Relaxed structures: Fm-3m Li2S(110) on Cm ScAl3N4(010) [wurtzite (11-20)]

5 cells of Li2S(110) on 2 of ScAl3N4(010), with [001] along [001]; the film is strained by +1.1% and −1.2% in the plane and +0.1% along its normal. The learned potential PET-MAD placed the film on the substrate, for up to three pairs of terminations. DFT then relaxed up to 6 Å on each side of the interface, with the rest of the substrate held and the rest of the film rigid, and the same atoms of each slab alone.

The interface (72 Al, 90 Li, 96 N, 45 S and 24 Sc atoms), relaxed in r2SCAN+rVV10:
327
Lattice="5.592 0 0 0.0007 20.2223 0 0 0 50.4" pbc="T T F"
Sc 2.716 4.989 7.315
Sc 2.717 15.1 7.315
N 4.553 9.406 7.396
N 4.553 19.517 7.396
N 4.642 4.471 7.599
N 4.642 14.582 7.599
N 2.857 1.934 7.681
N 2.779 6.927 7.676
N 2.858 12.045 7.681
N 2.779 17.038 7.676
Al 3.014 0.13 7.765
Al 4.407 7.66 7.8
Al 3.014 10.241 7.765
Al 4.408 17.771 7.8
Al 4.484 2.709 7.893
Al 4.484 12.82 7.893
N 1.727 4.414 9.01
Sc 0.026 10.06 8.991
N 1.728 14.525 9.01
Sc 0.026 20.172 8.991
Al 1.829 2.548 9.136
Al 5.574 5.096 9.088
N 0.002 7.06 9.144
Al 1.869 7.601 9.132
N 2.005 9.515 9.129
Al 1.83 12.659 9.136
Al 5.574 15.207 9.088
N 0.002 17.171 9.144
Al 1.869 17.712 9.132
N 2.005 19.626 9.129
N 0.006 2.033 9.187
N 0.006 12.145 9.187
Al 2.841 0.035 10.736
N 2.82 2.008 10.74
N 4.776 4.523 10.733
Sc 2.772 5.04 10.668
N 4.581 9.48 10.668
Al 2.841 10.146 10.736
N 2.82 12.119 10.74
N 4.776 14.634 10.733
Sc 2.773 15.152 10.668
N 4.581 19.592 10.668
Al 4.686 2.615 10.777
N 2.784 7.117 10.755
Al 4.636 7.603 10.761
Al 4.686 12.726 10.777
N 2.784 17.228 10.755
Al 4.636 17.714 10.761
Sc 0.001 -0.002 12.321
N 0.002 2.079 12.321
Al 1.863 2.544 12.321
N 1.758 4.414 12.321
Al 0.037 5.108 12.321
N 0.039 7.068 12.321
Al 1.907 7.681 12.321
N 1.998 9.583 12.321
Sc 0.002 10.11 12.321
N 0.003 12.19 12.321
Al 1.863 12.656 12.321
N 1.758 14.525 12.321
Al 0.037 15.219 12.321
N 0.04 17.179 12.321
Al 1.907 17.792 12.321
N 1.998 19.694 12.321
Al 2.833 0.052 13.922
N 2.835 2.012 13.922
Al 4.702 2.625 13.922
N 4.794 4.527 13.922
Sc 2.797 5.054 13.922
N 2.799 7.134 13.922
Al 4.659 7.6 13.922
N 4.554 9.47 13.922
Al 2.833 10.163 13.922
N 2.835 12.123 13.922
Al 4.703 12.736 13.922
N 4.794 14.639 13.922
Sc 2.798 15.165 13.922
N 2.799 17.245 13.922
Al 4.659 17.711 13.922
N 4.555 19.581 13.922
Sc 0.001 -0.002 15.523
N 0.002 2.079 15.523
Al 1.863 2.544 15.523
N 1.758 4.414 15.523
Al 0.037 5.108 15.523
N 0.039 7.068 15.523
Al 1.907 7.681 15.523
N 1.998 9.583 15.523
Sc 0.002 10.11 15.523
N 0.003 12.19 15.523
Al 1.863 12.656 15.523
N 1.758 14.525 15.523
Al 0.037 15.219 15.523
N 0.04 17.179 15.523
Al 1.907 17.792 15.523
N 1.998 19.694 15.523
Al 2.833 0.052 17.124
N 2.835 2.012 17.124
Al 4.702 2.625 17.124
N 4.794 4.527 17.124
Sc 2.797 5.054 17.124
N 2.799 7.134 17.124
Al 4.659 7.6 17.124
N 4.554 9.47 17.124
Al 2.833 10.163 17.124
N 2.835 12.123 17.124
Al 4.703 12.736 17.124
N 4.794 14.639 17.124
Sc 2.798 15.165 17.124
N 2.799 17.245 17.124
Al 4.659 17.711 17.124
N 4.555 19.581 17.124
Sc 0.001 -0.002 18.724
N 0.002 2.079 18.724
Al 1.863 2.544 18.724
N 1.758 4.414 18.724
Al 0.037 5.108 18.724
N 0.039 7.068 18.724
Al 1.907 7.681 18.724
N 1.998 9.583 18.724
Sc 0.002 10.11 18.724
N 0.003 12.19 18.724
Al 1.863 12.656 18.724
N 1.758 14.525 18.724
Al 0.037 15.219 18.724
N 0.04 17.179 18.724
Al 1.907 17.792 18.724
N 1.998 19.694 18.724
Al 2.829 0.067 20.34
N 2.828 2.03 20.327
Al 4.705 2.613 20.325
N 4.793 4.522 20.332
N 2.81 7.09 20.273
Al 4.652 7.583 20.293
N 4.557 9.462 20.323
Al 2.837 10.15 20.309
N 2.835 12.12 20.29
Al 4.69 12.738 20.284
N 4.777 14.641 20.32
N 2.805 17.231 20.307
Al 4.661 17.738 20.33
Sc 2.788 5.003 20.369
Sc 2.782 15.162 20.36
N 4.575 19.612 20.381
Al 1.894 7.63 21.811
N 5.585 12.152 21.832
Al 1.828 12.649 21.813
N 5.587 2.07 21.903
Al 1.849 2.546 21.934
N 0.034 7.06 21.871
N 1.98 9.535 21.876
Sc 5.587 10.077 21.937
Al 0.009 15.216 21.931
N 0.023 17.178 21.927
Al 1.895 17.792 21.866
N 1.966 19.69 21.918
N 1.761 4.425 22.015
Al 0.019 5.084 21.953
N 1.748 14.517 22.003
Sc 5.55 20.216 22.079
N 2.818 7.064 23.396
Al 4.631 7.598 23.437
N 2.811 12.056 23.386
Al 4.641 12.638 23.412
N 2.85 2.017 23.512
Al 4.724 2.611 23.533
N 4.506 9.462 23.529
Al 2.79 10.126 23.486
N 4.713 14.524 23.476
N 2.8 17.174 23.468
Al 2.73 0.051 23.583
N 4.756 4.545 23.578
Al 4.627 17.672 23.571
Sc 2.743 4.981 23.723
Sc 2.753 15.122 23.673
N 4.453 19.537 23.698
Al 1.725 7.79 24.638
Al 1.628 12.649 24.649
Al 1.638 17.853 24.731
N 0.079 7.169 24.943
N 5.587 11.992 24.872
N 0.088 1.929 24.952
Al 1.797 2.537 25.026
N 1.899 9.535 25.039
Al 0.023 15.034 25.028
N 0.124 16.879 24.963
N 1.669 19.616 25.001
Al 0.037 5.301 25.106
Sc 5.473 10.024 25.21
N 1.607 4.375 25.317
N 1.718 14.321 25.299
Sc 5.328 0.008 25.404
Li 5.122 3.065 26.471
Li 2.312 19.992 26.827
S 3.192 1.915 26.927
Li 5.252 7.554 26.899
Li 2.379 9.293 26.919
Li 0.081 12.445 26.886
Li 2.271 15.292 26.878
Li 5.285 16.794 26.944
Li 2.399 4.263 27.073
S 4.46 14.477 27.117
S 4.425 5.412 27.156
S 4.164 18.676 27.321
S 4.372 10.282 27.438
Li 3.197 12.396 27.358
Li 4.407 0.387 28.453
Li 2.928 6.153 29.02
S 1.495 8.192 28.989
Li 0.111 6.035 29.106
S 1.568 12.33 29.08
Li 0.149 14.359 29.124
S 1.46 16.329 29.07
Li 2.76 18.315 29.139
S 1.246 0.179 29.235
Li 2.664 2.25 29.168
Li 0.202 10.23 29.227
Li 2.944 14.416 29.235
Li 0.024 18.326 29.179
S 1.494 4.22 29.346
Li 2.93 10.221 29.292
Li 0.201 2.343 29.445
S 4.203 2.131 31.132
Li 0.091 8.189 31.099
Li 2.866 8.184 31.121
Li 0.105 12.298 31.135
Li 0.065 16.336 31.136
Li 2.75 0.133 31.164
Li 5.58 0.113 31.249
Li 2.886 4.221 31.197
Li 0.062 4.258 31.225
S 4.271 6.229 31.155
S 4.303 10.258 31.204
Li 2.911 12.294 31.169
S 4.294 14.312 31.163
Li 2.844 16.345 31.155
S 4.205 18.343 31.183
S 1.46 0.146 33.181
Li 0.062 2.168 33.181
Li 2.858 2.168 33.181
S 1.46 4.19 33.181
Li 0.062 6.212 33.181
Li 2.858 6.212 33.181
S 1.46 8.235 33.181
Li 0.063 10.257 33.181
Li 2.859 10.257 33.181
S 1.461 12.279 33.181
Li 0.063 14.301 33.181
Li 2.859 14.301 33.181
S 1.461 16.324 33.181
Li 0.063 18.346 33.181
Li 2.859 18.346 33.181
Li 0.062 0.146 35.185
Li 2.858 0.146 35.185
S 4.256 2.168 35.185
Li 0.062 4.19 35.185
Li 2.858 4.19 35.185
S 4.256 6.212 35.185
Li 0.062 8.235 35.185
Li 2.858 8.235 35.185
S 4.257 10.257 35.185
Li 0.063 12.279 35.185
Li 2.859 12.279 35.185
S 4.257 14.301 35.185
Li 0.063 16.324 35.185
Li 2.859 16.324 35.185
S 4.257 18.346 35.185
S 1.46 0.146 37.188
Li 0.062 2.168 37.188
Li 2.858 2.168 37.188
S 1.46 4.19 37.188
Li 0.062 6.212 37.188
Li 2.858 6.212 37.188
S 1.46 8.235 37.188
Li 0.063 10.257 37.188
Li 2.859 10.257 37.188
S 1.461 12.279 37.188
Li 0.063 14.301 37.188
Li 2.859 14.301 37.188
S 1.461 16.324 37.188
Li 0.063 18.346 37.188
Li 2.859 18.346 37.188
Li 0.055 0.146 39.181
Li 2.863 0.145 39.181
S 4.255 2.168 39.165
Li 0.055 4.191 39.181
Li 2.863 4.19 39.181
S 4.255 6.213 39.165
Li 0.056 8.235 39.181
Li 2.863 8.234 39.181
S 4.255 10.257 39.165
Li 0.056 12.28 39.181
Li 2.864 12.279 39.181
S 4.256 14.302 39.165
Li 0.056 16.324 39.181
Li 2.864 16.323 39.181
S 4.256 18.346 39.165
S 1.457 0.146 41.208
Li 0.041 2.167 41.175
Li 2.866 2.167 41.171
S 1.457 4.19 41.208
Li 0.041 6.212 41.175
Li 2.866 6.212 41.171
S 1.457 8.235 41.208
Li 0.042 10.256 41.175
Li 2.867 10.256 41.171
S 1.457 12.279 41.208
Li 0.042 14.301 41.175
Li 2.867 14.301 41.171
S 1.458 16.324 41.208
Li 0.042 18.345 41.175
Li 2.867 18.345 41.171
Li 3.001 0.147 43.072
Li 5.501 0.146 43.072
Li 3.002 4.192 43.072
Li 5.501 4.191 43.072
Li 3.002 8.236 43.072
Li 5.501 8.235 43.072
Li 3.002 12.281 43.072
Li 5.501 12.279 43.072
Li 3.002 16.325 43.072
Li 5.502 16.324 43.072
S 4.252 2.167 43.15
S 4.252 6.212 43.15
S 4.252 10.256 43.15
S 4.252 14.301 43.15
S 4.252 18.345 43.15

The strained slab of Fm-3m Li2S(110) alone (90 Li and 45 S atoms), relaxed in r2SCAN+rVV10:
135
Lattice="5.592 0 0 0.0007 20.2223 0 0 0 30.24" pbc="T T F"
Li 2.999 0.144 7.232
Li 5.499 0.143 7.233
S 4.251 2.164 7.154
Li 3 4.189 7.232
Li 5.499 4.188 7.233
S 4.251 6.209 7.154
Li 3 8.233 7.232
Li 5.5 8.232 7.233
S 4.251 10.253 7.154
Li 3 12.278 7.232
Li 5.5 12.276 7.233
S 4.251 14.298 7.154
Li 3 16.322 7.232
Li 5.5 16.321 7.233
S 4.251 18.342 7.154
S 1.456 0.143 9.098
Li 0.043 2.164 9.131
Li 2.867 2.164 9.133
S 1.456 4.187 9.098
Li 0.043 6.209 9.131
Li 2.867 6.209 9.133
S 1.457 8.232 9.098
Li 0.043 10.253 9.131
Li 2.867 10.253 9.133
S 1.457 12.276 9.098
Li 0.043 14.298 9.131
Li 2.868 14.298 9.133
S 1.457 16.321 9.098
Li 0.043 18.342 9.131
Li 2.868 18.342 9.133
Li 0.053 0.142 11.124
Li 2.861 0.143 11.124
S 4.254 2.165 11.14
Li 0.053 4.186 11.124
Li 2.861 4.188 11.124
S 4.254 6.21 11.14
Li 0.053 8.231 11.124
Li 2.861 8.232 11.124
S 4.254 10.254 11.14
Li 0.053 12.275 11.124
Li 2.861 12.277 11.124
S 4.254 14.299 11.14
Li 0.053 16.32 11.124
Li 2.861 16.321 11.124
S 4.254 18.343 11.14
S 1.459 0.142 13.117
Li 0.061 2.165 13.117
Li 2.857 2.165 13.117
S 1.459 4.187 13.117
Li 0.061 6.209 13.117
Li 2.857 6.209 13.117
S 1.459 8.232 13.117
Li 0.061 10.254 13.117
Li 2.857 10.254 13.117
S 1.459 12.276 13.117
Li 0.061 14.298 13.117
Li 2.857 14.298 13.117
S 1.459 16.32 13.117
Li 0.061 18.343 13.117
Li 2.857 18.343 13.117
Li 0.061 0.142 15.12
Li 2.857 0.142 15.12
S 4.255 2.165 15.12
Li 0.061 4.187 15.12
Li 2.857 4.187 15.12
S 4.255 6.209 15.12
Li 0.061 8.232 15.12
Li 2.857 8.232 15.12
S 4.255 10.254 15.12
Li 0.061 12.276 15.12
Li 2.857 12.276 15.12
S 4.255 14.298 15.12
Li 0.061 16.32 15.12
Li 2.857 16.32 15.12
S 4.255 18.343 15.12
S 1.459 0.142 17.123
Li 0.061 2.165 17.123
Li 2.857 2.165 17.123
S 1.459 4.187 17.123
Li 0.061 6.209 17.123
Li 2.857 6.209 17.123
S 1.459 8.232 17.123
Li 0.061 10.254 17.123
Li 2.857 10.254 17.123
S 1.459 12.276 17.123
Li 0.061 14.298 17.123
Li 2.857 14.298 17.123
S 1.459 16.32 17.123
Li 0.061 18.343 17.123
Li 2.857 18.343 17.123
Li 0.054 0.143 19.116
Li 2.861 0.142 19.116
S 4.254 2.165 19.1
Li 0.054 4.188 19.116
Li 2.862 4.187 19.116
S 4.254 6.21 19.1
Li 0.054 8.232 19.116
Li 2.862 8.231 19.116
S 4.254 10.254 19.1
Li 0.054 12.277 19.116
Li 2.862 12.276 19.116
S 4.254 14.298 19.1
Li 0.054 16.321 19.116
Li 2.862 16.32 19.116
S 4.254 18.343 19.1
S 1.455 0.142 21.143
Li 0.04 2.164 21.11
Li 2.865 2.164 21.107
S 1.456 4.187 21.143
Li 0.04 6.209 21.11
Li 2.865 6.209 21.107
S 1.456 8.232 21.143
Li 0.04 10.253 21.11
Li 2.865 10.253 21.107
S 1.456 12.276 21.143
Li 0.04 14.298 21.11
Li 2.865 14.298 21.107
S 1.456 16.32 21.143
Li 0.04 18.342 21.11
Li 2.865 18.342 21.107
Li 3 0.144 23.007
Li 5.499 0.143 23.007
Li 3 4.189 23.007
Li 5.5 4.187 23.007
Li 3 8.233 23.007
Li 5.5 8.232 23.007
Li 3 12.278 23.007
Li 5.5 12.276 23.007
Li 3 16.322 23.007
Li 5.5 16.321 23.007
S 4.25 2.164 23.086
S 4.25 6.209 23.086
S 4.25 10.253 23.086
S 4.251 14.298 23.086
S 4.251 18.342 23.086
